Relaxed surfaces of NbTaC2 (R-3m)

Miller indices refer to the conventional cell with roughly a = 3.2 Å, c = 15.5 Å. A slab's termination, or an adsorbate's site, needn't be the most stable one. Unless it was free, the lattice is the bulk crystal's, which may come from another functional.

A (10-14) slab (14 C, 7 Nb and 7 Ta atoms), relaxed in r2SCAN+rVV10:
28
Lattice="3.1566 0 0 0 6.3162 0 0 0 28.323" pbc="T T F"
C 0 3.18 7.412
C 0 6.306 7.441
Nb 1.578 1.589 7.614
Ta 1.578 4.739 7.61
C 1.578 1.565 9.683
C 1.578 4.758 9.653
Ta 0 0.016 9.77
Nb 0 3.148 9.77
C 0 0.021 11.949
Ta 1.578 1.579 11.906
Nb 1.578 4.743 11.902
C 0 3.141 11.974
Nb 0 0 14.161
C 1.578 1.599 14.151
Ta 0 3.158 14.161
C 1.578 4.718 14.172
C 0 3.175 16.349
Nb 1.578 1.574 16.421
Ta 1.578 4.737 16.417
C 0 6.295 16.374
Nb 0 3.169 18.553
C 1.578 4.751 18.64
Ta 0 6.3 18.553
C 1.578 1.558 18.67
Ta 1.578 1.577 20.713
Nb 1.578 4.727 20.709
C 0 0.01 20.882
C 0 3.136 20.911
